Relaxed structures: amorphous Ni50Ta30B20

A learned potential made each cell by melting and quenching, and DFT then relaxed it at 0 K.

A cell of the glass, with its volume free (20 B, 50 Ni and 30 Ta atoms), relaxed in r2SCAN:
100
Lattice="10.5616 0 0 0 10.5616 0 0 0 10.5616" pbc="T T T"
Ta 7.715 9.241 0.008
B 0.196 1.52 0.104
B 10.039 8.524 0.087
Ni 9.198 5.02 0.214
Ni 3.19 10.445 0.254
Ni 8.974 0.65 0.63
Ta 3.833 6.01 0.652
Ta 0.654 6.377 0.729
Ta 6.878 5.92 0.806
B 8.798 7.277 0.891
Ni 5.398 8.098 0.911
B 3.696 3.707 1.225
Ni 0.621 10.483 1.418
Ta 2.067 1.982 1.473
Ni 3.202 8.39 1.602
Ni 1.888 4.42 1.728
Ni 5.351 10.319 1.684
Ta 6.956 1.669 1.832
Ni 5.54 4.079 1.942
Ni 7.944 3.926 1.999
Ni 9.887 8.4 2.049
Ni 4.402 1.986 2.164
Ta 10.081 2.787 2.189
Ni 9.053 6.06 2.475
Ta 7.275 8.25 2.637
Ni 3.002 10.55 2.728
Ni 5.05 6.567 2.801
B 0.52 5.051 2.914
Ni 2.425 6.533 2.864
Ta 9.113 10.549 3.145
B 0.263 6.736 3.21
Ta 1.324 8.808 3.448
B 4.768 0.632 3.539
Ta 3.706 4.291 3.535
Ni 0.923 0.822 3.916
Ta 6.811 5.157 3.89
Ta 4.548 8.78 3.898
Ni 6.594 10.558 3.939
Ni 5.778 2.44 4.042
Ni 8.107 2.456 3.991
Ni 1.288 3.369 3.958
Ni 3.244 1.864 4.303
Ta 9.515 4.594 4.54
Ta 9.255 7.698 4.694
Ni 4.037 6.387 5.032
Ni 6.407 7.362 5.018
B 10.222 9.862 5.015
Ta 1.473 6.035 5.117
Ni 2.775 10.063 5.307
B 2.824 8.031 5.395
B 2.714 3.32 5.589
B 6.224 9.356 5.617
Ni 8.157 10.018 5.608
Ta 9.844 1.8 5.717
Ni 4.806 3.447 5.842
B 7.915 5.948 5.871
Ni 0.938 8.393 5.949
Ta 4.762 0.731 6.023
Ni 7.13 1.531 6.035
B 0.94 10.553 5.962
Ni 7.534 3.859 6.05
Ni 1.872 1.66 6.343
Ni 0.853 3.893 6.274
Ni 9.92 6.027 6.713
Ni 3.068 4.779 6.826
Ta 5.693 5.563 6.828
Ta 4.591 8.299 6.925
B 9.554 3.986 6.954
Ni 9.991 9.733 7.044
Ta 7.787 7.905 7.156
Ni 2.372 7.196 7.335
B 0.474 0.798 7.639
B 8.489 2.778 7.575
Ni 6.405 10.091 7.585
Ni 3.575 2.442 7.781
Ta 2.226 9.901 7.926
Ta 6.182 2.722 8.058
Ta 8.453 0.541 8.213
Ni 10.502 2.587 8.212
Ta 8.002 5.084 8.406
B 4.317 4.115 8.536
Ta 1.019 5.074 8.518
Ta 0.133 7.869 8.46
Ni 4.418 0.164 8.653
Ni 3.827 6.035 8.721
B 5.737 5.007 9.147
Ta 6.026 7.368 9.156
Ni 1.825 1.508 9.376
B 2.138 6.992 9.456
Ni 8.776 7.076 9.538
Ni 3.719 8.388 9.527
Ni 10.528 10.359 9.451
Ni 2.802 3.981 9.942
Ni 6.587 0.876 9.993
Ta 8.725 2.715 9.969
Ta 4.381 2.086 10.239
B 5.196 9.764 10.264
Ni 0.536 3.507 10.438
Ni 6.549 3.551 10.438
Ni 1.487 8.691 10.512

A cell of the glass, with its volume free (20 B, 50 Ni and 30 Ta atoms), relaxed in r2SCAN:
100
Lattice="10.557 0 0 0 10.557 0 0 0 10.557" pbc="T T T"
B 2.234 1.177 0.081
Ta 9.962 6.984 0.07
Ni 3.71 5.882 0.258
Ni 7.366 7.211 0.31
Ta 10.372 4.197 0.433
Ta 9.382 1.294 0.467
Ni 3.227 10.069 0.459
Ni 6.859 1.074 0.715
Ni 7.86 3.326 0.785
B 8.442 5.41 1.001
Ni 4.611 8.111 1.191
Ni 1.133 2.312 1.327
Ni 9.493 9.327 1.42
Ni 1.702 5.644 1.496
Ni 1.107 0.016 1.716
Ni 3.349 1.596 1.736
Ni 5.502 2.755 1.713
Ta 6.197 5.288 1.696
Ta 1.97 8.082 1.945
Ni 7.024 8.734 1.935
B 3.86 6.439 2.24
B 10.283 7.718 2.159
B 7.95 10.523 2.166
B 9.872 2.733 2.281
Ta 5.366 10.522 2.339
Ni 8.503 6.809 2.428
Ta 3.453 4.046 2.458
Ni 8.93 4.427 2.757
Ni 0.863 3.964 2.947
Ni 9.737 0.754 2.959
Ni 2.978 10.035 2.987
Ta 7.469 2.19 3.21
B 6.718 7.199 3.374
B 5.567 3.772 3.62
Ni 4.377 8.099 3.562
Ta 0.12 6.189 3.747
Ni 2.584 6.067 3.84
B 1.118 10.261 3.803
Ta 2.06 1.833 3.914
Ni 4.656 1.966 3.892
Ni 5.013 5.864 3.871
Ta 9.796 9.007 3.98
Ni 6.99 9.482 4.208
Ni 9.976 2.631 4.312
B 6.182 0.697 4.63
Ta 7.233 5.001 4.644
B 0.096 0.717 4.847
Ni 8.363 7.181 4.764
Ni 4.404 10.209 4.828
Ta 2.095 8.403 4.933
Ni 1.387 3.808 5.231
B 8.383 3.115 5.319
Ta 3.817 4.099 5.474
Ni 9.749 4.711 5.588
Ta 6.029 7.609 5.64
Ni 1.958 0.215 5.834
Ta 8.352 0.807 5.829
Ta 6.193 2.598 5.957
Ni 3.838 6.601 5.976
Ni 1.571 5.885 6.145
Ni 3.827 1.583 6.252
Ta 10.286 7.398 6.422
Ni 8.179 8.912 6.357
Ni 10.342 9.988 6.352
Ta 0.187 2.139 6.788
Ta 5.884 10.256 6.822
Ni 8.171 5.982 6.9
Ni 3.633 9.134 6.883
B 2.426 7.442 7.194
Ni 8.46 3.415 7.284
Ta 5.796 5.159 7.294
Ni 2.207 3.257 7.483
Ni 1.44 9.182 7.662
Ni 4.45 3.145 8.046
Ni 4.832 7.483 7.993
B 5.04 1.308 8.124
B 7.866 10.134 8.076
Ta 0.217 4.745 8.175
Ni 2.934 5.676 8.285
Ta 2.833 0.628 8.399
B 9.365 6.654 8.433
Ni 9.597 8.769 8.423
Ni 9.553 0.673 8.472
Ta 7.243 7.799 8.451
Ni 0.922 7.147 8.686
Ta 7.183 1.8 8.822
B 9.431 2.855 9.054
B 4.395 4.743 9.211
Ta 8.022 4.904 9.317
Ni 0.78 2.095 9.363
Ta 3.067 8.055 9.573
Ta 5.569 9.939 9.624
Ni 5.773 5.956 9.678
B 1.504 5.679 10.032
Ta 0.685 9.834 9.979
Ta 2.68 3.543 10.144
Ni 5.727 3.643 10.121
B 5.467 7.755 10.059
Ni 8.101 9.783 10.115
Ni 4.55 1.578 10.183

A cell of the glass, with its volume free (20 B, 50 Ni and 30 Ta atoms), relaxed in r2SCAN:
100
Lattice="10.5755 0 0 0 10.5755 0 0 0 10.5755" pbc="T T T"
Ni 8.893 4.767 0.096
Ni 3.558 8.435 0.074
Ta 5.775 5.384 0.203
Ni 9.584 2.534 0.427
Ni 2.277 1.36 0.598
Ni 5.767 8.008 0.592
Ta 1.391 4.155 0.772
Ta 1.711 9.587 1.249
B 6.479 9.795 1.203
B 5.31 3.448 1.317
Ni 9.891 8.68 1.324
B 3.802 4.632 1.371
Ni 1.482 7.047 1.376
Ta 8.526 0.346 1.618
Ni 3.984 6.672 1.776
B 3.508 0.53 1.913
Ta 5.727 1.311 1.988
Ni 7.695 5.813 2.002
Ni 7.595 8.198 1.956
Ta 7.758 3.267 2.089
Ta 0.441 1.776 2.294
B 5.975 6.913 2.325
Ni 10.029 4.385 2.37
Ta 4.518 9.124 2.483
Ta 3.268 2.779 2.666
B 10.519 10.204 2.666
Ta 9.869 6.764 2.984
Ta 5.572 4.759 3.145
B 1.102 3.646 3.308
Ta 2.406 5.475 3.436
Ni 6.669 9.919 3.372
Ni 0.673 8.625 3.488
Ni 2.106 0.043 3.585
Ni 8.976 9.234 3.578
Ni 2.758 7.901 3.693
Ni 4.263 0.694 4.066
Ni 8.265 4.937 4.095
Ni 7.77 1.255 4.219
Ni 5.657 2.558 4.347
Ta 7.243 7.34 4.344
Ni 4.711 6.65 4.381
Ta 9.673 2.785 4.569
B 7.382 3.277 4.625
B 3.455 9.553 4.78
Ni 0.304 4.904 4.855
Ta 10.544 0.182 4.953
Ni 3.948 4.237 5.045
B 7.77 9.797 5.046
Ni 5.261 8.847 5.135
Ta 1.93 2.482 5.174
B 9.324 6.184 5.216
B 1.799 9.115 5.169
Ni 0.987 7.167 5.463
Ni 6.336 4.718 5.709
Ta 5.837 0.394 5.977
Ta 9.357 8.292 6.026
B 4.363 5.772 6.149
Ni 2.691 0.249 6.196
Ni 4.275 2.271 6.182
Ni 8.696 4.237 6.345
B 8.006 6.268 6.415
Ni 8.517 0.479 6.528
Ta 3.339 7.84 6.469
Ni 5.976 6.815 6.627
Ta 2.095 5.22 6.751
Ni 7.009 8.976 6.818
Ni 0.371 3.415 6.976
Ni 0.916 9.293 6.972
B 9.329 2.235 7.061
Ta 6.965 2.593 7.107
Ni 10.034 6.019 7.161
Ni 0.427 1.038 7.301
Ni 2.566 2.431 7.734
Ni 4.491 9.714 7.908
Ta 4.678 4.409 7.983
Ni 1.33 7.273 8.108
Ni 9.221 9.414 8.123
Ni 8.136 7.414 8.184
Ni 4.793 1.531 8.356
Ni 6.743 0.132 8.491
Ta 7.503 5.115 8.496
Ni 9.222 3.408 8.694
B 3.135 8.19 8.71
Ta 5.511 7.662 8.83
Ta 2.334 0.04 8.887
B 2.353 4.063 8.858
Ni 0.532 4.884 8.985
Ta 9.002 0.981 9.183
Ni 0.934 2.451 9.427
Ni 0.203 9.568 9.712
Ta 2.989 6.023 9.881
B 1.744 8.194 9.854
Ta 6.69 2.622 10.015
Ta 10.23 6.917 10.075
Ni 7.963 9.248 10.209
Ta 3.838 2.95 10.258
Ni 7.759 6.898 10.441
Ni 4.669 0.103 10.533
B 6.823 0.386 10.517
B 0.406 0.827 10.569

A cell of the glass, with its volume free (20 B, 50 Ni and 30 Ta atoms), relaxed in r2SCAN:
100
Lattice="10.5708 0 0 0 10.5708 0 0 0 10.5708" pbc="T T T"
Ni 1.328 2.324 0.04
Ni 8.15 3.806 0.106
Ta 1.668 7.803 0.257
B 0.058 9.489 0.345
Ta 3.865 6.026 0.401
Ta 5.998 10.344 0.398
Ta 9.171 7.636 0.533
Ni 5.825 2.363 0.608
B 4.494 3.769 0.557
Ni 7.912 1.34 1.087
Ni 1.904 10.248 1.055
Ni 2.567 3.875 1.211
Ni 6.075 4.857 1.162
Ta 3.548 1.512 1.312
Ni 3.979 8.87 1.301
Ta 6.297 7.503 1.407
B 8.014 5.6 1.501
B 1.679 5.722 1.512
Ta 10.527 4.097 1.558
Ta 10.286 0.965 1.7
Ni 7.954 9.692 2.16
B 4.724 6.236 2.539
Ta 7.349 3.178 2.618
B 5.663 9.453 2.583
Ni 2.814 7.139 2.746
Ta 0.225 9.054 2.65
B 1.865 0.606 2.815
Ni 5.714 1.051 2.793
Ta 4.441 3.831 2.93
B 8.249 1.051 2.975
Ni 1.452 2.506 2.958
Ni 8.52 7.292 2.978
Ni 8.982 4.877 3.347
Ni 2.144 4.727 3.433
Ta 0.349 6.51 3.427
B 6.864 8.369 3.397
Ta 3.435 9.746 3.662
Ni 9.61 2.535 3.778
Ta 6.581 5.647 3.803
Ni 4.954 7.811 3.864
Ni 3.507 1.654 4.022
Ni 9.477 0.112 4.12
B 4.095 5.964 4.105
B 8.17 9.241 4.124
Ni 6.118 9.887 4.556
Ni 1.198 0.514 4.65
Ni 7.447 1.414 4.717
Ni 1.577 8.517 4.731
Ni 5.573 2.992 4.861
Ni 9.68 8.322 4.956
Ni 0.008 4.307 5.153
B 1.737 5.379 5.19
Ni 8.826 6.103 5.385
Ni 3.634 4.667 5.493
Ta 1.991 2.764 5.64
Ta 7.789 3.784 5.64
Ta 7.145 7.817 5.647
Ni 5.157 6.424 5.88
Ta 4.923 0.826 6.013
Ni 0.439 6.693 6.033
Ni 8.252 10.06 6.12
Ta 9.724 1.689 6.183
Ni 2.699 10.086 6.283
Ta 2.823 7.24 6.448
Ni 4.864 8.801 6.53
B 1.205 0.88 6.833
Ta 0.21 9.325 6.871
Ni 6.984 1.722 7.086
Ni 4.625 3.06 7.102
Ni 1.7 4.954 7.118
Ni 7.185 5.646 7.163
Ta 9.76 5.049 7.563
B 6.048 7.33 7.661
Ni 2.888 1.428 7.829
B 2.777 3.486 7.846
B 4.015 10.121 7.907
Ta 4.413 5.476 8.027
Ni 0.771 2.725 8.142
Ta 8.663 7.809 8.101
Ta 6.702 9.834 8.086
Ni 9.121 0.353 8.156
Ni 8.683 3.026 8.219
Ni 2.432 8.819 8.377
Ni 0.683 7.062 8.487
Ni 5.121 1.161 8.752
Ta 6.222 3.506 8.945
B 2.759 6.852 8.941
Ta 1.001 0.278 9.242
B 10.431 8.84 9.278
Ni 7.36 1.377 9.446
Ta 4.731 8.159 9.373
Ni 3.635 3.023 9.577
B 10.16 3.633 9.646
Ta 7.016 6.129 9.65
Ta 1.623 4.846 9.655
Ni 3.513 10.4 9.865
Ni 9.639 1.813 10.018
B 7.152 8.471 10.004
Ni 9.729 5.595 10.054
Ni 8.662 9.915 10.262

A cell of the glass, with its volume free (20 B, 50 Ni and 30 Ta atoms), relaxed in r2SCAN:
100
Lattice="10.5767 0 0 0 10.5767 0 0 0 10.5767" pbc="T T T"
Ni 9.506 4.737 0.221
Ta 2.232 9.822 0.173
Ni 8.46 0.9 0.258
Ta 10.344 2.383 0.265
Ni 4.564 8.777 0.292
Ta 2.939 6.483 0.461
B 10.238 9.136 0.462
Ni 9.273 7.119 0.602
Ni 6.9 7.691 0.604
Ni 2.306 1.604 0.929
B 0.521 6.074 0.852
Ni 4.876 2.177 0.985
Ni 5.356 5.681 1.104
Ni 1.15 4.222 1.153
Ta 7.422 3.298 1.309
Ni 3.407 4.185 1.415
B 8.117 5.63 1.386
Ni 0.116 0.151 1.517
B 6.312 9.44 1.499
Ni 0.662 8.055 1.747
Ni 8.437 9.526 1.662
Ni 6.688 0.834 1.776
B 5.192 3.855 2.068
Ni 2.956 8.404 2.226
Ni 4.457 10.507 2.217
Ta 5.187 7.77 2.57
Ni 0.766 2.266 2.742
Ni 1.809 6.01 2.734
Ni 3.398 2.281 2.933
Ta 9.85 4.794 2.879
Ta 8.892 1.403 3.017
B 1.958 3.874 2.973
Ta 8.402 7.351 3.049
Ta 6.696 5.22 3.136
Ta 2.054 0.077 3.243
B 0.147 6.994 3.414
Ta 5.772 2.322 3.689
Ta 9.978 9.343 3.799
Ta 6.757 9.973 3.877
Ta 3.904 4.74 4.025
Ni 8.09 3.53 4.074
Ni 1.61 8.277 4.154
B 3.999 0.867 4.334
Ni 3.979 9.409 4.4
B 0.228 0.887 4.583
Ni 3.726 7.096 4.607
Ni 1.094 4.642 4.672
Ni 6.095 6.993 4.674
Ni 10.16 2.707 4.838
B 1.796 6.426 4.797
Ta 2.151 2.352 5.127
Ni 8.18 5.713 5.236
Ni 10.354 6.875 5.342
Ni 6.185 4.422 5.428
Ni 9.061 0.033 5.702
Ni 5.553 0.867 5.717
Ta 7.937 8.18 5.733
Ni 1.045 10.069 5.792
Ta 7.733 2.166 5.992
Ni 2.832 5.43 6.176
Ni 5.455 8.787 6.172
B 7.064 10.316 6.307
Ta 9.834 4.433 6.542
Ta 3.382 0.194 6.584
Ta 2.392 7.972 6.589
Ta 4.482 3.316 6.821
Ta 4.996 6.347 6.933
B 8.957 6.605 6.987
Ta 0.13 1.414 7.175
Ni 1.599 3.816 7.201
Ni 0.846 6.245 7.449
Ta 10.053 8.772 7.437
B 2.598 2.097 7.451
Ta 7.23 4.687 7.712
B 8.842 2.823 7.828
Ni 5.668 10.268 7.941
B 4.844 8.413 8.096
Ni 6.211 2.096 8.172
Ta 8.168 0.439 8.335
Ni 1.768 9.887 8.268
Ta 7.18 7.793 8.431
Ni 3.077 5.446 8.573
B 2.944 3.384 8.652
Ni 9.334 6.081 8.801
B 9.582 3.969 8.873
B 3.892 9.697 8.903
Ni 3.12 7.889 8.983
Ni 1.553 1.83 9.192
Ta 4.043 1.318 9.33
Ni 0.915 4.511 9.371
Ni 5.136 6.672 9.477
Ni 10.471 0.031 9.589
Ni 7.893 2.994 9.578
Ta 0.693 7.529 9.586
Ta 5.045 4.062 9.68
Ni 8.685 9.065 9.828
Ni 7.25 5.55 10.11
Ni 6.383 10.248 10.214
B 6.41 1.702 10.253
B 2.613 3.34 10.325

A cell of the glass, with its volume free (20 B, 50 Ni and 30 Ta atoms), relaxed in r2SCAN:
100
Lattice="10.564 0 0 0 10.564 0 0 0 10.564" pbc="T T T"
Ta 2.997 7.151 0.246
Ni 9.101 2.151 0.264
Ta 2.519 10.05 0.253
B 5.416 7.588 0.546
Ta 6.272 9.913 0.538
Ni 2.073 2.197 0.586
B 0.961 8.256 0.711
B 6.73 6.334 0.902
Ta 9.212 7.725 1.045
Ta 10.354 10.375 1.142
Ta 5.867 3.978 1.273
Ta 2.465 4.655 1.348
Ta 4.356 1.338 1.488
Ni 10.074 5.272 1.596
B 1.045 6.687 1.673
Ni 4.802 6.103 1.794
Ni 4.289 8.731 1.846
Ta 7.26 1.522 1.91
Ni 6.683 7.969 2.032
Ta 0.296 2.987 2.189
Ni 8.368 3.629 2.225
Ni 7.868 5.867 2.488
Ni 8.084 9.866 2.467
Ni 1.769 0.783 2.56
B 2.654 2.618 2.583
B 3.4 10.204 2.837
Ta 1.473 8.701 2.923
B 9.67 8.863 3.047
Ni 9.441 1.422 3.095
Ni 2.928 6.609 3.196
Ni 1.035 5.204 3.367
Ni 9.989 6.908 3.386
Ni 5.592 2.509 3.458
B 10.434 10.345 3.481
Ni 3.715 4.104 3.565
Ta 5.655 10.035 3.629
Ni 6.037 4.991 3.695
Ni 5.208 7.182 3.839
Ni 9.527 4.422 4.181
Ni 1.549 3.025 4.343
Ta 7.77 7.867 4.256
Ni 7.735 2.744 4.44
Ni 3.524 8.825 4.413
Ta 3.503 1.385 4.488
B 7.837 5.293 4.573
B 2.41 5.165 4.66
Ni 0.845 0.71 4.87
Ta 8.345 0.265 4.974
Ni 1.277 7.042 5.034
Ni 10.107 8.935 5.017
Ni 5.845 1.207 5.525
B 5.37 8.117 5.514
Ni 9.809 2.439 5.664
Ta 5.842 3.775 5.756
Ni 6.571 6.333 5.844
Ni 9.405 6.526 5.773
Ta 3.615 6.604 5.938
Ni 3.218 4.017 6.129
Ta 0.621 4.641 6.137
Ni 1.8 9.162 6.144
Ni 6.654 9.452 6.142
B 2.303 0.559 6.294
Ni 8.284 4.4 6.381
B 0.155 8.218 6.703
Ta 4.201 9.776 6.763
Ni 1.392 2.28 6.864
Ni 7.61 2.025 7.037
Ta 10.338 0.173 7.087
B 7.912 0.029 7.324
B 6.06 0.687 7.43
Ta 4.042 2.051 7.415
Ta 8.515 8.265 7.415
Ni 1.136 6.732 7.468
Ta 5.47 7.469 7.831
Ni 4.939 4.478 7.97
Ni 9.707 5.458 8.062
Ni 7.329 5.858 8.143
Ni 2.209 0.114 8.213
B 7.24 3.793 8.153
Ta 9.567 2.906 8.271
Ni 2.769 8.28 8.287
Ni 3.196 5.993 8.469
Ni 6.473 9.722 8.548
Ta 2.037 3.784 8.773
Ta 0.376 8.857 9.127
Ni 4.545 0.504 9.334
B 2.794 1.548 9.438
B 9.006 7.003 9.355
Ni 0.548 1.248 9.498
B 6.157 4.135 9.495
Ta 8.715 10.529 9.494
Ta 6.634 1.937 9.599
Ni 4.587 8.746 9.743
Ni 5.425 5.975 9.9
Ta 0.522 6.172 9.943
Ni 7.204 7.728 9.904
Ni 4.226 3.001 9.972
B 3.77 4.945 10.087
Ta 8.237 4.89 10.337
Ni 0.217 3.735 10.393
